Relaxed structures from a DFT study of Cr on Mo's site in Mo (Im-3m)

They can include metastable forms and reference structures, such as a clean host or a free molecule. Learned potentials proposed many of the starting structures, and made any amorphous part.

A periodic cell (CrMo127, net moment 0.6 μB), relaxed in r2SCAN:
128
Lattice="0 12.6031 0 12.6031 0 0 0 0 -12.6031" pbc="T T T"
Mo 0 0 -12.58
Mo 3.147 0 -12.599
Mo 9.456 0 -12.599
Mo 0 3.147 -12.599
Mo 3.149 3.149 -12.601
Mo 9.454 3.149 -12.601
Mo 0 9.456 -12.599
Mo 3.149 9.454 -12.601
Mo 9.454 9.454 -12.601
Mo 1.564 1.564 -11.016
Mo 4.723 1.574 -11.027
Mo 7.88 1.574 -11.027
Mo 11.039 1.564 -11.016
Mo 1.574 4.723 -11.027
Mo 4.725 4.725 -11.027
Mo 7.878 4.725 -11.027
Mo 11.029 4.723 -11.027
Mo 1.574 7.88 -11.027
Mo 4.725 7.878 -11.027
Mo 7.878 7.878 -11.027
Mo 11.029 7.88 -11.027
Mo 1.564 11.039 -11.016
Mo 4.723 11.029 -11.027
Mo 7.88 11.029 -11.027
Mo 11.039 11.039 -11.016
Cr 0 0 -9.452
Mo 3.128 0 -9.452
Mo 6.302 0 -9.452
Mo 9.475 0 -9.452
Mo 0 3.128 -9.452
Mo 3.147 3.147 -9.452
Mo 6.302 3.15 -9.452
Mo 9.456 3.147 -9.452
Mo 0 6.302 -9.452
Mo 3.15 6.302 -9.452
Mo 6.302 6.302 -9.452
Mo 9.454 6.302 -9.452
Mo 0 9.475 -9.452
Mo 3.147 9.456 -9.452
Mo 6.302 9.454 -9.452
Mo 9.456 9.456 -9.452
Mo 1.564 1.564 -7.888
Mo 4.723 1.574 -7.878
Mo 7.88 1.574 -7.878
Mo 11.039 1.564 -7.888
Mo 1.574 4.723 -7.878
Mo 4.725 4.725 -7.878
Mo 7.878 4.725 -7.878
Mo 11.029 4.723 -7.878
Mo 1.574 7.88 -7.878
Mo 4.725 7.878 -7.878
Mo 7.878 7.878 -7.878
Mo 11.029 7.88 -7.878
Mo 1.564 11.039 -7.888
Mo 4.723 11.029 -7.878
Mo 7.88 11.029 -7.878
Mo 11.039 11.039 -7.888
Mo 0 0 -6.324
Mo 3.147 0 -6.306
Mo 6.302 0 -6.303
Mo 9.456 0 -6.306
Mo 0 3.147 -6.306
Mo 3.149 3.149 -6.303
Mo 6.302 3.15 -6.303
Mo 9.454 3.149 -6.303
Mo 0 6.302 -6.303
Mo 3.15 6.302 -6.303
Mo 6.302 6.302 -6.301
Mo 9.453 6.302 -6.303
Mo 0 9.456 -6.306
Mo 3.149 9.454 -6.303
Mo 6.302 9.453 -6.303
Mo 9.454 9.454 -6.303
Mo 1.574 1.574 -4.729
Mo 4.725 1.575 -4.727
Mo 7.878 1.575 -4.727
Mo 11.029 1.574 -4.729
Mo 1.575 4.725 -4.727
Mo 4.725 4.725 -4.727
Mo 7.878 4.725 -4.727
Mo 11.028 4.725 -4.727
Mo 1.575 7.878 -4.727
Mo 4.725 7.878 -4.727
Mo 7.878 7.878 -4.727
Mo 11.028 7.878 -4.727
Mo 1.574 11.029 -4.729
Mo 4.725 11.028 -4.727
Mo 7.878 11.028 -4.727
Mo 11.029 11.029 -4.729
Mo 0 0 -3.151
Mo 3.15 0 -3.151
Mo 6.302 0 -3.151
Mo 9.454 0 -3.151
Mo 0 3.15 -3.151
Mo 3.15 3.15 -3.151
Mo 9.453 3.15 -3.151
Mo 6.302 3.151 -3.151
Mo 0 6.302 -3.151
Mo 3.151 6.302 -3.151
Mo 6.302 6.302 -3.151
Mo 9.452 6.302 -3.151
Mo 0 9.454 -3.151
Mo 3.15 9.453 -3.151
Mo 6.302 9.452 -3.151
Mo 9.453 9.453 -3.151
Mo 1.574 1.574 -1.572
Mo 4.725 1.575 -1.574
Mo 7.878 1.575 -1.574
Mo 11.029 1.574 -1.572
Mo 1.575 4.725 -1.574
Mo 4.725 4.725 -1.575
Mo 7.878 4.725 -1.575
Mo 11.028 4.725 -1.574
Mo 1.575 7.878 -1.574
Mo 4.725 7.878 -1.575
Mo 7.878 7.878 -1.575
Mo 11.028 7.878 -1.574
Mo 1.574 11.029 -1.572
Mo 4.725 11.028 -1.574
Mo 7.878 11.028 -1.574
Mo 11.029 11.029 -1.572
Mo 6.302 0 0.001
Mo 6.302 3.15 0.001
Mo 0 6.302 0.001
Mo 3.15 6.302 0.001
Mo 6.302 6.302 0
Mo 9.453 6.302 0.001
Mo 6.302 9.453 0.001
